Relaxed structures from a DFT study of O on Cl's site in free-standing monolayer ZrNCl (β)

They can include metastable forms and reference structures, such as a clean host or a free molecule. Learned potentials proposed many of the starting structures, and made any amorphous part.

A slab (Cl53N54OZr54, charge +2, net moment 1 μB), relaxed in r2SCAN+rVV10:
162
Lattice="16.2167 9.3627 0 -16.2167 9.3627 0 0 0 22" pbc="T T F"
Cl -0.108 2.143 7.706
Cl -9.035 5.24 7.925
Cl -5.423 5.211 7.904
Cl -1.824 5.224 7.865
Cl 1.806 5.199 7.868
Cl 5.399 5.155 7.906
Cl -7.254 8.325 7.925
Cl -3.624 8.334 7.89
Cl 3.608 8.332 7.882
Cl 7.187 8.31 7.889
Cl 10.77 8.301 7.867
Cl -0.002 8.369 7.866
Cl -12.572 11.423 7.861
Cl -9.041 11.409 7.936
Cl -5.423 11.437 7.902
Cl -1.801 11.468 7.889
Cl 1.816 11.477 7.895
Cl 5.403 11.463 7.902
Cl 8.99 11.455 7.89
Cl 12.583 11.451 7.865
Cl -7.229 14.536 7.895
Cl -3.61 14.557 7.882
Cl 0.037 14.594 7.906
Cl 3.618 14.61 7.936
Cl -1.798 17.684 7.868
Cl 1.837 17.66 7.86
Cl -10.976 8.418 8.051
Zr 1.618 1.146 9.317
Zr -0.032 4.242 9.618
Zr 14.329 10.391 9.618
Zr -7.201 4.16 9.699
Zr -3.601 4.159 9.684
Zr 3.598 4.169 9.683
Zr -8.998 7.276 9.739
Zr -5.401 7.277 9.699
Zr -1.819 7.32 9.66
Zr 1.804 7.319 9.655
Zr 5.402 7.283 9.677
Zr 8.993 7.273 9.675
Zr 12.582 7.263 9.655
Zr -7.191 10.401 9.706
Zr -3.605 10.415 9.684
Zr 0 10.422 9.675
Zr 3.606 10.413 9.684
Zr 7.197 10.399 9.684
Zr 10.77 10.399 9.661
Zr -9.003 13.52 9.699
Zr -5.413 13.517 9.684
Zr -1.804 13.527 9.677
Zr 1.809 13.521 9.699
Zr 5.416 13.511 9.706
Zr -0.01 16.646 9.683
Zr -10.778 10.43 9.777
Zr 3.597 16.603 9.777
N -0.01 0.073 10.097
N -5.396 3.122 10.141
N -1.763 3.098 10.108
N 1.734 3.094 10.095
N -3.6 6.233 10.141
N 3.595 6.233 10.121
N 7.196 6.225 10.146
N -0.009 6.309 10.092
N 12.551 9.337 10.093
N -1.803 9.388 10.136
N 1.804 9.386 10.134
N 5.397 9.36 10.146
N 8.987 9.351 10.137
N -3.605 12.493 10.145
N 0.009 12.503 10.146
N -5.425 15.591 10.135
N -1.798 15.617 10.121
N -7.213 6.245 10.172
N -9.013 9.376 10.192
N -5.401 9.356 10.158
N -10.814 12.446 10.176
N -7.218 12.475 10.164
N 3.606 12.497 10.164
N 7.215 12.483 10.159
N 1.833 15.627 10.175
N 5.392 15.601 10.192
N -12.935 9.55 10.388
N -13.826 10.065 11.289
N -3.545 4.127 11.835
N 3.605 4.158 11.819
N -0.003 4.28 11.77
N -1.814 7.308 11.836
N 1.811 7.303 11.827
N 5.396 7.276 11.845
N 8.996 7.273 11.847
N 14.31 10.345 11.77
N 0.002 10.42 11.846
N 10.784 10.4 11.836
N -1.802 13.536 11.845
N -3.618 16.626 11.827
N 0.003 16.646 11.819
N 7.184 4.148 11.869
N -7.185 4.152 11.864
N -12.563 7.302 11.92
N -8.999 7.276 11.897
N -5.386 7.267 11.864
N -10.802 10.35 11.92
N -7.186 10.397 11.879
N -3.601 10.414 11.856
N 3.604 10.414 11.856
N 7.199 10.395 11.856
N -5.415 13.519 11.856
N 5.421 13.509 11.879
N 1.802 13.551 11.869
Zr -1.704 3.064 12.25
Zr 1.697 3.202 12.243
Zr 16.094 9.413 12.244
Zr -5.37 3.111 12.305
Zr 5.392 3.136 12.342
Zr -7.173 6.222 12.338
Zr -3.577 6.216 12.305
Zr 3.598 6.248 12.29
Zr 7.198 6.241 12.315
Zr 10.797 6.233 12.308
Zr -0.009 6.315 12.282
Zr 12.545 9.334 12.283
Zr -5.374 9.353 12.329
Zr -1.802 9.383 12.311
Zr 1.802 9.38 12.308
Zr 5.398 9.36 12.316
Zr 8.992 9.353 12.312
Zr -7.204 12.485 12.333
Zr -3.605 12.492 12.316
Zr -0.004 12.493 12.314
Zr 3.604 12.48 12.333
Zr 7.232 12.462 12.329
Zr -1.811 15.607 12.29
Zr 1.782 15.609 12.341
Zr -8.938 9.353 12.363
Zr 5.45 15.548 12.363
Zr -12.395 9.236 12.641
O 0.329 1.891 12.95
Cl -3.525 2.053 14.073
Cl 3.464 2.069 14.086
Cl -1.741 5.147 14.073
Cl -5.36 5.175 14.102
Cl 1.769 5.163 14.06
Cl 5.367 5.183 14.106
Cl 8.996 5.196 14.107
Cl -7.169 8.311 14.132
Cl -3.581 8.315 14.106
Cl 0.004 8.337 14.098
Cl 3.592 8.313 14.097
Cl 7.193 8.309 14.103
Cl 10.801 8.311 14.098
Cl -14.475 8.45 14.085
Cl 14.432 8.368 14.061
Cl -9.023 11.435 14.133
Cl -5.397 11.447 14.114
Cl 5.406 11.435 14.114
Cl 9.027 11.428 14.106
Cl -1.797 11.463 14.103
Cl 1.799 11.458 14.106
Cl 7.236 14.537 14.133
Cl -3.601 14.579 14.097
Cl -0.004 14.607 14.106
Cl 3.603 14.58 14.132
Cl -10.697 8.257 14.294

A slab (Cl53N54OZr54, net moment 1 μB), relaxed in r2SCAN+rVV10:
162
Lattice="16.2167 9.3627 0 -16.2167 9.3627 0 0 0 22" pbc="T T F"
Cl 0.003 2.08 7.862
Cl -5.397 5.197 7.91
Cl -1.807 5.21 7.891
Cl 1.812 5.21 7.891
Cl 5.398 5.195 7.909
Cl -10.775 8.302 7.884
Cl -7.19 8.316 7.905
Cl -3.603 8.33 7.901
Cl 3.606 8.331 7.9
Cl 7.192 8.315 7.904
Cl 10.778 8.301 7.884
Cl 0.002 8.363 7.883
Cl -12.599 11.444 7.892
Cl -9 11.438 7.901
Cl -5.404 11.442 7.908
Cl 5.407 11.443 7.907
Cl 9.004 11.439 7.9
Cl 12.602 11.443 7.892
Cl -1.803 11.46 7.905
Cl 1.807 11.461 7.905
Cl -7.219 14.551 7.905
Cl -3.61 14.558 7.901
Cl 0.002 14.573 7.91
Cl 3.613 14.56 7.901
Cl 7.222 14.553 7.905
Cl -1.806 17.674 7.892
Cl 1.81 17.674 7.892
Zr -3.577 4.146 9.726
Zr 3.581 4.146 9.726
Zr -7.191 4.153 9.71
Zr 0.002 4.182 9.67
Zr 7.195 4.153 9.71
Zr -12.596 7.272 9.693
Zr -8.994 7.273 9.705
Zr -5.391 7.272 9.71
Zr -1.801 7.3 9.692
Zr 1.804 7.3 9.692
Zr 5.394 7.272 9.709
Zr 8.997 7.273 9.704
Zr -14.394 10.391 9.671
Zr -10.793 10.393 9.693
Zr -7.198 10.396 9.71
Zr -3.601 10.412 9.71
Zr 0.001 10.419 9.704
Zr 3.604 10.413 9.71
Zr 7.201 10.396 9.709
Zr 10.797 10.393 9.693
Zr 14.398 10.391 9.67
Zr -5.414 13.519 9.71
Zr -1.8 13.539 9.71
Zr 1.803 13.539 9.711
Zr 5.416 13.52 9.71
Zr -3.618 16.634 9.693
Zr 0.002 16.673 9.727
N 0.002 0.042 10.15
N -1.763 3.098 10.149
N 1.767 3.099 10.149
N 0.002 6.298 10.121
N -12.562 9.333 10.123
N 12.565 9.333 10.122
N -5.392 3.114 10.158
N 5.396 3.114 10.158
N -10.792 6.232 10.16
N -7.193 6.234 10.164
N -3.591 6.234 10.158
N 3.594 6.234 10.158
N 7.196 6.234 10.163
N 10.795 6.232 10.159
N -8.992 9.352 10.16
N -5.395 9.357 10.167
N -1.8 9.381 10.159
N 1.803 9.381 10.159
N 5.398 9.358 10.166
N 8.994 9.352 10.158
N -7.214 12.477 10.167
N -3.603 12.493 10.167
N 0.002 12.498 10.164
N 3.606 12.493 10.167
N 7.217 12.478 10.167
N -1.8 15.617 10.158
N 1.803 15.617 10.159
N 0.002 4.265 11.801
N 14.326 10.35 11.801
N -14.323 10.35 11.801
N -3.579 4.147 11.875
N 3.582 4.147 11.875
N -7.192 4.153 11.879
N 7.195 4.153 11.879
N -8.995 7.274 11.877
N -5.391 7.272 11.879
N -1.809 7.3 11.868
N 1.812 7.3 11.868
N 5.394 7.272 11.879
N 8.998 7.274 11.876
N -10.789 10.4 11.869
N -7.198 10.397 11.881
N -3.602 10.412 11.881
N 0.001 10.417 11.877
N 3.605 10.412 11.881
N 7.201 10.397 11.881
N 10.792 10.4 11.868
N -5.413 13.518 11.881
N -1.799 13.539 11.879
N 1.802 13.539 11.88
N 5.416 13.519 11.881
N -3.614 16.627 11.869
N 3.617 16.627 11.869
N 0.002 16.671 11.875
Zr 0.002 0.149 12.345
Zr -1.671 3.045 12.344
Zr 1.674 3.045 12.344
Zr -5.371 3.117 12.329
Zr 5.374 3.117 12.329
Zr -10.802 6.237 12.334
Zr -7.191 6.233 12.334
Zr -3.583 6.213 12.329
Zr 3.586 6.214 12.328
Zr 7.195 6.233 12.334
Zr 10.805 6.237 12.333
Zr 0.002 6.271 12.31
Zr -12.586 9.347 12.311
Zr 12.589 9.347 12.31
Zr -9 9.357 12.334
Zr -5.394 9.355 12.337
Zr -1.8 9.371 12.333
Zr 1.803 9.371 12.333
Zr 5.397 9.355 12.336
Zr 9.003 9.357 12.333
Zr -7.217 12.478 12.337
Zr -3.601 12.495 12.337
Zr 0.001 12.499 12.335
Zr 3.604 12.495 12.337
Zr 7.22 12.478 12.337
Zr -1.786 15.634 12.329
Zr 1.789 15.634 12.33
O 0.002 2.08 13.256
Cl -3.561 2.059 14.123
Cl 3.564 2.058 14.124
Cl -8.996 5.195 14.137
Cl -5.389 5.193 14.136
Cl -1.762 5.175 14.123
Cl 1.765 5.174 14.123
Cl 5.392 5.191 14.136
Cl -10.794 8.313 14.134
Cl -7.195 8.315 14.137
Cl -3.594 8.322 14.136
Cl 0.001 8.34 14.133
Cl 3.597 8.321 14.136
Cl 7.197 8.315 14.136
Cl 10.796 8.312 14.134
Cl -14.416 8.369 14.125
Cl 14.421 8.367 14.124
Cl -9.013 11.435 14.137
Cl -5.404 11.443 14.138
Cl 5.407 11.442 14.138
Cl 9.015 11.435 14.136
Cl -1.8 11.456 14.137
Cl 1.803 11.456 14.137
Cl -7.217 14.557 14.137
Cl -3.605 14.571 14.137
Cl 0.002 14.582 14.138
Cl 3.609 14.572 14.137

A slab (Cl53N54OZr54, net moment 1 μB), relaxed in r2SCAN+rVV10:
162
Lattice="16.2167 9.3627 0 -16.2167 9.3627 0 0 0 22" pbc="T T F"
Cl -0.083 2.128 7.69
Cl 1.822 5.219 7.844
Cl -14.364 8.293 7.84
Cl -12.562 11.414 7.84
Cl -1.807 17.659 7.845
Cl -5.432 5.217 7.907
Cl -1.825 5.229 7.855
Cl 5.412 5.16 7.899
Cl -9.047 5.253 7.945
Cl -7.271 8.33 7.945
Cl -3.631 8.335 7.898
Cl 3.617 8.337 7.885
Cl 7.191 8.314 7.896
Cl 10.767 8.297 7.863
Cl 0 8.374 7.863
Cl -5.428 11.431 7.913
Cl 12.577 11.449 7.855
Cl -1.803 11.462 7.896
Cl 1.821 11.476 7.903
Cl 5.405 11.469 7.913
Cl 8.985 11.46 7.898
Cl -7.226 14.531 7.903
Cl -3.609 14.546 7.885
Cl 0.039 14.58 7.899
Cl -9.042 11.406 7.954
Cl 3.619 14.612 7.954
Cl -10.979 8.419 8.06
Zr 1.669 1.117 9.355
Zr -0.014 4.224 9.608
Zr 14.354 10.384 9.608
Zr -7.201 4.169 9.727
Zr -3.591 4.154 9.7
Zr 3.609 4.164 9.679
Zr -5.409 7.273 9.727
Zr -1.813 7.311 9.677
Zr 1.808 7.313 9.665
Zr 5.407 7.278 9.699
Zr 8.999 7.275 9.696
Zr -7.217 10.396 9.742
Zr -3.615 10.409 9.711
Zr 0.002 10.416 9.696
Zr 3.613 10.418 9.709
Zr 7.196 10.41 9.711
Zr 10.781 10.398 9.677
Zr -9.008 13.511 9.721
Zr -5.413 13.509 9.709
Zr -1.797 13.525 9.699
Zr 1.814 13.53 9.722
Zr 5.407 13.536 9.742
Zr -3.628 16.624 9.665
Zr 0 16.639 9.679
Zr -12.647 7.31 9.833
Zr -9.025 7.291 9.782
Zr -10.852 10.419 9.832
N 0 0.049 10.042
N 1.759 3.097 10.042
N -5.393 3.118 10.145
N -1.756 3.095 10.088
N -3.595 6.232 10.145
N 3.598 6.232 10.123
N -0.001 6.297 10.085
N 12.565 9.336 10.085
N -1.809 9.383 10.146
N 1.811 9.385 10.141
N 8.989 9.359 10.146
N -5.42 15.586 10.142
N -1.796 15.615 10.123
N 7.206 6.23 10.155
N -7.223 6.251 10.192
N -5.412 9.349 10.176
N -9.04 9.382 10.225
N 5.403 9.355 10.158
N -10.812 12.45 10.185
N -7.22 12.475 10.181
N -3.598 12.49 10.158
N 0.01 12.491 10.155
N 3.606 12.499 10.181
N 7.217 12.496 10.176
N 1.831 15.622 10.185
N 5.373 15.621 10.225
N -12.939 9.551 10.414
N -13.947 10.134 11.442
N 0.037 4.245 11.742
N 14.36 10.329 11.743
N -3.525 4.116 11.843
N 3.595 4.143 11.821
N -1.803 7.287 11.848
N 1.818 7.29 11.834
N 10.806 10.401 11.848
N -3.603 16.627 11.835
N 0.011 16.662 11.821
N -7.18 4.145 11.888
N -8.99 7.271 11.937
N -5.378 7.267 11.888
N 5.395 7.276 11.863
N 9 7.274 11.863
N -7.204 10.392 11.91
N -3.597 10.405 11.878
N 0.002 10.416 11.863
N 3.601 10.405 11.877
N 7.21 10.396 11.878
N -9.019 13.512 11.891
N -5.409 13.525 11.878
N -1.802 13.536 11.863
N 1.808 13.539 11.891
N 5.417 13.526 11.91
N -12.605 7.301 11.975
N -10.824 10.386 11.975
Zr -0.002 0.064 12.195
Zr -1.649 3.033 12.242
Zr 1.746 3.09 12.195
Zr -5.351 3.111 12.306
Zr -3.568 6.2 12.306
Zr 3.593 6.227 12.291
Zr 7.2 6.239 12.32
Zr 10.808 6.24 12.312
Zr 0.01 6.27 12.27
Zr 12.593 9.34 12.27
Zr -5.383 9.351 12.34
Zr -1.796 9.365 12.316
Zr 1.802 9.366 12.312
Zr 5.402 9.358 12.324
Zr 9.011 9.356 12.316
Zr -7.203 12.481 12.345
Zr -3.601 12.49 12.324
Zr -0.001 12.492 12.32
Zr 3.608 12.481 12.345
Zr 7.229 12.47 12.34
Zr -1.794 15.621 12.291
Zr 5.39 3.141 12.353
Zr -7.173 6.222 12.352
Zr -8.975 9.355 12.384
Zr 1.777 15.609 12.353
Zr 5.43 15.579 12.384
Zr -12.477 9.284 12.646
O 0.274 1.923 13.016
Cl -3.489 2.041 14.077
Cl -1.709 5.122 14.076
Cl 1.775 5.131 14.054
Cl -5.342 5.165 14.128
Cl 5.364 5.188 14.129
Cl 9.004 5.204 14.131
Cl -3.569 8.305 14.127
Cl 0.013 8.316 14.112
Cl 3.591 8.301 14.116
Cl 7.201 8.308 14.124
Cl 10.823 8.315 14.112
Cl 14.462 8.381 14.054
Cl -5.391 11.448 14.143
Cl 1.797 11.447 14.131
Cl 5.409 11.429 14.143
Cl 9.042 11.422 14.127
Cl -1.793 11.457 14.124
Cl -3.592 14.586 14.117
Cl -0.008 14.607 14.13
Cl 3.466 2.089 14.156
Cl -7.166 8.311 14.163
Cl -14.491 8.438 14.156
Cl -9.017 11.452 14.17
Cl 7.239 14.534 14.163
Cl 3.593 14.567 14.17
Cl -10.715 8.267 14.31

A slab (Cl53N54OZr54, charge +1), relaxed in r2SCAN+rVV10:
162
Lattice="16.2167 9.3627 0 -16.2167 9.3627 0 0 0 22" pbc="T T F"
Cl -0.086 2.13 7.699
Cl 1.82 5.222 7.849
Cl -12.559 11.42 7.841
Cl 1.849 17.65 7.841
Cl -1.81 17.659 7.85
Cl -5.431 5.216 7.915
Cl -1.826 5.229 7.861
Cl 5.413 5.161 7.905
Cl -9.045 5.251 7.946
Cl -7.268 8.329 7.946
Cl -3.631 8.335 7.902
Cl 3.617 8.34 7.889
Cl 7.191 8.314 7.9
Cl 10.765 8.296 7.87
Cl 0 8.376 7.87
Cl -5.429 11.43 7.919
Cl 12.577 11.45 7.861
Cl -1.803 11.462 7.9
Cl 1.822 11.477 7.906
Cl 5.405 11.47 7.919
Cl 8.985 11.46 7.902
Cl -7.227 14.53 7.906
Cl -3.612 14.544 7.889
Cl 0.039 14.578 7.905
Cl -9.041 11.406 7.954
Cl 3.62 14.61 7.954
Cl -10.979 8.419 8.068
Zr 1.671 1.116 9.349
Zr -0.014 4.226 9.604
Zr 14.352 10.383 9.604
Zr -7.202 4.166 9.72
Zr -3.589 4.153 9.696
Zr 3.605 4.168 9.672
Zr -5.407 7.275 9.72
Zr -1.814 7.311 9.672
Zr 1.809 7.315 9.66
Zr 5.407 7.282 9.692
Zr 8.996 7.273 9.69
Zr -7.218 10.394 9.734
Zr -3.612 10.407 9.705
Zr 0.002 10.419 9.69
Zr 3.611 10.417 9.702
Zr 7.2 10.408 9.705
Zr 10.781 10.399 9.672
Zr -9.005 13.51 9.714
Zr -5.414 13.511 9.702
Zr -1.801 13.523 9.692
Zr 1.816 13.528 9.714
Zr 5.408 13.538 9.734
Zr -3.628 16.623 9.66
Zr -0.005 16.641 9.672
Zr -9.019 7.288 9.771
Zr -10.845 10.429 9.818
Zr 3.565 16.661 9.818
N 0 0.051 10.045
N 1.758 3.096 10.045
N -5.394 3.123 10.147
N -1.751 3.092 10.092
N -3.6 6.23 10.147
N 3.602 6.233 10.123
N -0.001 6.303 10.087
N 12.56 9.333 10.087
N -1.804 9.382 10.147
N 1.808 9.385 10.143
N 8.992 9.355 10.147
N -5.422 15.588 10.143
N -1.795 15.611 10.123
N -7.219 6.248 10.192
N 7.2 6.224 10.156
N -10.84 6.264 10.224
N -9.044 9.377 10.224
N -5.413 9.355 10.177
N 5.403 9.362 10.159
N -10.815 12.453 10.185
N -7.217 12.471 10.182
N -3.604 12.487 10.159
N 0.012 12.499 10.156
N 3.61 12.498 10.182
N 7.211 12.494 10.177
N 1.827 15.623 10.186
N -12.929 9.545 10.395
N -13.933 10.125 11.428
N 0.038 4.247 11.741
N 14.36 10.327 11.741
N -3.528 4.118 11.839
N 3.605 4.15 11.815
N -1.801 7.291 11.844
N 1.816 7.297 11.83
N 10.804 10.398 11.844
N -3.609 16.626 11.83
N 0.011 16.649 11.815
N 7.188 4.149 11.884
N -7.177 4.15 11.882
N -9 7.277 11.928
N -5.381 7.262 11.882
N 5.396 7.273 11.857
N 9.001 7.275 11.859
N -7.198 10.394 11.903
N -3.601 10.406 11.873
N 0.003 10.414 11.859
N 3.607 10.411 11.872
N 7.206 10.399 11.873
N -5.411 13.517 11.872
N -1.799 13.536 11.857
N 1.803 13.547 11.884
N 5.418 13.521 11.903
N -12.59 7.311 11.96
N -10.824 10.368 11.96
Zr -0.006 0.06 12.195
Zr -1.649 3.033 12.243
Zr 1.747 3.097 12.195
Zr -5.35 3.108 12.308
Zr -3.565 6.201 12.308
Zr 3.592 6.232 12.293
Zr 7.2 6.24 12.323
Zr 0.01 6.273 12.272
Zr -5.381 9.348 12.343
Zr 12.591 9.339 12.272
Zr -1.797 9.367 12.318
Zr 1.804 9.37 12.315
Zr 5.402 9.357 12.327
Zr 9.009 9.357 12.318
Zr -7.207 12.483 12.348
Zr -3.6 12.49 12.327
Zr -0.002 12.491 12.323
Zr 3.605 12.483 12.348
Zr 7.233 12.47 12.343
Zr -5.411 15.599 12.315
Zr -1.799 15.62 12.293
Zr 5.387 3.135 12.356
Zr -7.175 6.223 12.354
Zr -8.969 9.356 12.387
Zr 1.781 15.614 12.356
Zr 5.432 15.573 12.387
Zr -12.481 9.287 12.651
O 0.281 1.919 12.999
Cl 1.778 5.134 14.045
Cl 14.462 8.377 14.045
Cl -3.492 2.041 14.068
Cl 3.468 2.094 14.148
Cl -1.712 5.125 14.068
Cl -5.345 5.166 14.117
Cl 5.366 5.187 14.119
Cl 9.001 5.202 14.123
Cl -3.57 8.304 14.119
Cl 0.012 8.32 14.103
Cl 3.592 8.304 14.109
Cl 7.2 8.309 14.117
Cl 10.82 8.313 14.103
Cl -14.494 8.432 14.149
Cl -5.394 11.446 14.133
Cl 5.409 11.431 14.133
Cl 9.042 11.424 14.12
Cl -1.794 11.457 14.117
Cl 1.798 11.45 14.123
Cl -3.594 14.583 14.109
Cl -0.007 14.606 14.119
Cl -7.166 8.31 14.155
Cl -9.019 11.448 14.16
Cl 7.239 14.535 14.155
Cl 3.595 14.571 14.16
Cl -10.711 8.264 14.301

A slab (Cl53N54OZr54, net moment 1 μB), relaxed in HSE06:
162
Lattice="16.2183 9.3637 0 -16.2183 9.3637 0 0 0 22" pbc="T T F"
Cl 0.001 2.082 7.878
Cl -5.4 5.197 7.928
Cl -1.809 5.21 7.911
Cl 1.809 5.211 7.912
Cl 5.4 5.199 7.928
Cl -10.773 8.301 7.901
Cl -7.191 8.317 7.923
Cl -3.605 8.333 7.919
Cl 3.605 8.334 7.919
Cl 7.192 8.318 7.923
Cl 10.773 8.301 7.901
Cl 0 8.369 7.902
Cl -12.604 11.446 7.912
Cl -9.001 11.44 7.918
Cl -5.406 11.445 7.925
Cl 5.406 11.445 7.926
Cl 9.001 11.44 7.919
Cl 12.602 11.446 7.909
Cl -1.805 11.462 7.923
Cl 1.805 11.462 7.923
Cl -7.22 14.555 7.923
Cl -3.612 14.56 7.918
Cl -0.001 14.574 7.928
Cl 3.612 14.56 7.918
Cl 7.222 14.554 7.923
Cl -1.806 17.676 7.91
Cl 1.805 17.677 7.91
Zr -3.58 4.148 9.741
Zr 3.58 4.148 9.741
Zr -7.194 4.154 9.724
Zr 0 4.184 9.684
Zr 7.194 4.155 9.724
Zr -12.598 7.273 9.706
Zr -8.996 7.274 9.718
Zr -5.393 7.274 9.724
Zr -1.802 7.302 9.707
Zr 1.803 7.302 9.707
Zr 5.393 7.274 9.724
Zr 8.996 7.275 9.718
Zr 12.597 7.273 9.706
Zr -14.397 10.393 9.684
Zr -10.795 10.395 9.706
Zr -7.2 10.398 9.724
Zr -3.603 10.414 9.724
Zr 0 10.421 9.719
Zr 3.603 10.414 9.724
Zr 7.2 10.398 9.724
Zr 10.795 10.395 9.706
Zr 14.397 10.393 9.683
Zr -5.416 13.521 9.724
Zr -1.801 13.541 9.724
Zr 1.801 13.541 9.724
Zr 5.416 13.522 9.724
Zr 0 16.675 9.74
N 0 6.302 10.127
N -12.563 9.334 10.127
N 12.562 9.334 10.126
N 0 0.044 10.155
N -5.395 3.114 10.163
N -1.765 3.099 10.155
N 1.764 3.1 10.155
N 5.395 3.115 10.164
N -10.795 6.233 10.164
N -7.196 6.235 10.169
N -3.593 6.236 10.164
N 3.594 6.237 10.164
N 7.196 6.236 10.169
N 10.795 6.233 10.164
N -8.993 9.353 10.164
N -5.397 9.359 10.172
N -1.802 9.383 10.165
N 1.802 9.384 10.165
N 5.398 9.36 10.173
N 8.994 9.354 10.165
N -7.216 12.479 10.172
N -3.605 12.495 10.172
N 0 12.5 10.169
N 3.605 12.495 10.173
N 7.217 12.479 10.172
N -1.803 15.619 10.163
N 1.801 15.619 10.163
N 0 4.268 11.798
N 14.322 10.35 11.797
N -14.324 10.351 11.797
N -3.584 4.15 11.87
N 3.583 4.15 11.87
N -7.194 4.155 11.875
N 7.194 4.155 11.875
N -8.998 7.276 11.872
N -5.393 7.274 11.875
N -1.811 7.302 11.865
N 1.811 7.302 11.865
N 5.394 7.275 11.876
N 8.998 7.276 11.873
N -10.792 10.402 11.864
N -7.2 10.399 11.877
N -3.604 10.414 11.877
N 0 10.419 11.873
N 3.604 10.414 11.877
N 7.201 10.399 11.877
N 10.792 10.402 11.865
N -5.414 13.521 11.877
N -1.801 13.541 11.875
N 1.801 13.541 11.875
N 5.415 13.521 11.877
N -3.616 16.63 11.865
N 3.616 16.629 11.864
N 0 16.67 11.87
Zr 0 0.154 12.332
Zr -1.67 3.045 12.332
Zr 1.672 3.047 12.33
Zr -5.374 3.119 12.317
Zr 5.374 3.119 12.316
Zr -10.804 6.238 12.321
Zr -7.194 6.234 12.322
Zr -3.586 6.216 12.317
Zr 3.586 6.216 12.317
Zr 7.194 6.234 12.323
Zr 10.804 6.238 12.322
Zr 0 6.273 12.298
Zr -12.588 9.349 12.297
Zr 12.588 9.349 12.298
Zr -9.002 9.359 12.321
Zr -5.397 9.357 12.325
Zr -1.802 9.373 12.321
Zr 1.802 9.373 12.322
Zr 5.397 9.357 12.325
Zr 9.002 9.359 12.322
Zr -7.219 12.48 12.325
Zr -3.603 12.497 12.325
Zr 0 12.501 12.322
Zr 3.603 12.497 12.325
Zr 7.219 12.48 12.325
Zr -1.788 15.636 12.317
Zr 1.788 15.636 12.317
O -0.002 2.08 13.219
Cl -3.565 2.061 14.108
Cl 3.563 2.06 14.107
Cl -8.999 5.196 14.12
Cl -5.392 5.194 14.121
Cl -1.765 5.175 14.109
Cl 1.767 5.178 14.11
Cl 5.391 5.193 14.12
Cl 8.999 5.196 14.121
Cl -10.795 8.313 14.117
Cl -7.198 8.317 14.12
Cl -3.596 8.324 14.121
Cl 0 8.342 14.117
Cl 3.596 8.324 14.121
Cl 7.198 8.316 14.121
Cl 10.795 8.313 14.119
Cl -14.42 8.369 14.108
Cl 14.419 8.369 14.109
Cl -9.014 11.438 14.12
Cl -5.406 11.445 14.122
Cl 5.407 11.445 14.122
Cl 9.014 11.437 14.121
Cl -1.802 11.458 14.121
Cl 1.802 11.457 14.121
Cl -3.608 14.573 14.121
Cl 0 14.584 14.121
Cl 3.609 14.572 14.12
